Relaxed crystal structures

YPdGa5 (P4/mmm), relaxed in r2SCAN:
{"group": "P4/mmm", "cell": {"a": 4.351, "c": 6.793}, "sites": [["Y", "1a", 0, 0, 0], ["Pd", "1b", 0, 0, 0.5], ["Ga", "1c", 0.5, 0.5, 0], ["Ga", "4i", 0, 0.5, 0.2982]]}

Pd13Ga2 (P-1), relaxed in r2SCAN:
{"group": "P-1", "cell": {"a": 4.838, "b": 6.309, "c": 7.948, "alpha": 71.45, "beta": 75.17, "gamma": 81.97}, "sites": [["Pd", "1a", 0, 0, 0], ["Pd", "2i", 0.0558, 0.4064, 0.7215], ["Pd", "2i", 0.2099, 0.1881, 0.2158], ["Pd", "2i", 0.2589, 0.6001, 0.9372], ["Pd", "2i", 0.2976, 0.0013, 0.6549], ["Pd", "2i", 0.4223, 0.3954, 0.3975], ["Pd", "2i", 0.4746, 0.801, 0.1386], ["Ga", "2i", 0.1501, 0.7853, 0.46]]}

Pd13Ga2 (C2/m), relaxed in r2SCAN:
{"group": "C2/m", "cell": {"a": 9.126, "b": 8.274, "c": 6.756, "beta": 119.83}, "sites": [["Pd", "2a", 0, 0, 0], ["Pd", "4g", 0, 0.3362, 0], ["Pd", "4i", 0.3968, 0, 0.5995], ["Pd", "8j", 0.201, 0.3329, 0.8029], ["Pd", "8j", 0.4028, 0.3361, 0.5992], ["Ga", "4i", 0.2023, 0, 0.8016]]}
